Relaxed point defects in KCuO (Cmcm)

Each is one defect in a periodic cell, named by the atoms that it adds and removes. Nearby atoms may have rearranged, and its site needn't be the most stable one. Unless it was free, the lattice is the bulk crystal's, which may come from another functional.

One O vacancy (Cu24K24O23), relaxed in r2SCAN:
71
Lattice="-10.4368 0 0 15.6552 10.0122 0 0 0 -14.64" pbc="T T T"
Cu 5.218 9.998 -14.552
O -5.218 1.437 -13.42
K -2.604 2.03 -13.42
K 2.604 2.03 -13.42
O 2.597 6.409 -13.42
O 7.84 6.409 -13.42
K 5.218 7.018 -13.42
K 10.437 7.081 -13.42
Cu 5.218 9.998 -12.288
Cu -5.218 0.086 -12.201
Cu 2.595 5.065 -12.198
Cu 7.842 5.065 -12.198
K -5.218 3.092 -10.981
O -2.607 3.731 -10.964
O 2.607 3.731 -10.964
K 2.618 8.108 -11.012
K 7.819 8.108 -11.012
O 10.437 8.75 -10.982
O 5.218 8.75 -10.903
K 0 3.155 -10.745
Cu -5.218 0.084 -9.761
Cu 0 0.132 -9.769
Cu 2.617 5.094 -9.757
Cu 7.819 5.094 -9.757
K 5.218 7.129 -8.553
O -5.218 1.43 -8.538
O 0 1.49 -8.549
K -2.627 2.077 -8.521
K 2.627 2.077 -8.521
O 2.613 6.444 -8.54
O 7.824 6.444 -8.54
K 10.437 7.099 -8.549
Cu -5.218 0.083 -7.319
Cu 0 0.144 -7.323
Cu 2.614 5.098 -7.32
Cu 7.823 5.098 -7.32
K -5.218 3.103 -6.1
K 0 3.136 -6.1
O -2.616 3.749 -6.1
O 2.616 3.749 -6.1
K 2.617 8.11 -6.1
K 7.819 8.11 -6.1
O 10.437 8.746 -6.1
O 5.218 8.812 -6.1
Cu -5.218 0.083 -4.881
Cu 0 0.144 -4.877
Cu 2.614 5.098 -4.88
Cu 7.823 5.098 -4.88
O -5.218 1.43 -3.662
O 0 1.49 -3.651
K -2.627 2.077 -3.679
K 2.627 2.077 -3.679
O 2.613 6.444 -3.66
O 7.824 6.444 -3.66
K 10.437 7.099 -3.651
K 5.218 7.129 -3.647
Cu -5.218 0.084 -2.439
Cu 0 0.132 -2.431
Cu 2.617 5.094 -2.443
Cu 7.819 5.094 -2.443
K 0 3.155 -1.455
O 5.218 8.75 -1.297
K -5.218 3.092 -1.219
O -2.607 3.731 -1.236
O 2.607 3.731 -1.236
K 2.618 8.108 -1.188
K 7.819 8.108 -1.188
O 10.437 8.75 -1.218
Cu -5.218 0.086 0.001
Cu 2.595 5.065 -0.002
Cu 7.842 5.065 -0.002
